Relaxed surfaces of HfMo2O8 (P-31c)

Miller indices refer to the conventional cell with roughly a = 10.1 Å, c = 11.9 Å. A slab's termination, or an adsorbate's site, needn't be the most stable one. Unless it was free, the lattice is the bulk crystal's, which may come from another functional.

A (0001) slab (6 Hf, 12 Mo and 48 O atoms), relaxed in r2SCAN+U:
66
Lattice="10.1027 0 0 -5.0513 8.7492 0 0 0 27.9444" pbc="T T F"
O 3.097 0.463 7.635
O 8.153 2.451 7.635
O 3.904 5.835 7.635
Mo 3.3 0.117 9.264
Mo 8.352 2.799 9.264
Mo 3.503 5.833 9.264
O -0.856 4.351 9.433
O 1.711 5.833 9.433
O -0.855 7.315 9.433
O -0.833 1.464 10.041
O 4.221 1.452 10.036
O 6.734 2.93 10.036
O 4.198 4.367 10.036
O 4.2 7.296 10.041
O -3.367 8.738 10.041
Hf 0 5.833 10.574
Hf 0 0 11.231
Hf 5.051 2.916 11.228
O 0.853 4.354 11.76
O -1.707 5.833 11.76
O 0.854 7.311 11.76
O 5.898 1.423 12.386
O 0.845 1.494 12.39
O 3.335 2.93 12.386
O 5.921 4.396 12.386
O -4.18 7.271 12.39
O 3.335 8.734 12.39
Mo 1.592 3.076 12.77
Mo -3.184 5.833 12.77
Mo 1.592 8.59 12.77
O -1.421 3.374 13.505
O 2.839 5.831 13.505
O -1.419 8.292 13.505
O 1.421 3.374 14.44
O -2.839 5.831 14.44
O 1.419 8.292 14.44
Mo -1.592 3.076 15.174
Mo 3.184 5.833 15.174
Mo -1.592 8.59 15.174
O 4.205 1.423 15.558
O -0.845 1.494 15.554
O 6.768 2.93 15.558
O 4.181 4.396 15.558
O 4.18 7.271 15.554
O -3.335 8.734 15.554
O -0.853 4.354 16.185
O 1.707 5.833 16.185
O -0.854 7.311 16.185
Hf 0 0 16.714
Hf 5.051 2.916 16.716
Hf 0 5.833 17.37
O 0.833 1.464 17.903
O 5.881 1.452 17.908
O 3.368 2.93 17.908
O 5.904 4.367 17.908
O -4.2 7.296 17.903
O 3.367 8.738 17.903
O 0.856 4.351 18.512
O -1.711 5.833 18.512
O 0.855 7.315 18.512
Mo 6.803 0.117 18.68
Mo 1.751 2.799 18.68
Mo 6.6 5.833 18.68
O 7.006 0.463 20.31
O 1.95 2.451 20.31
O 6.199 5.835 20.31
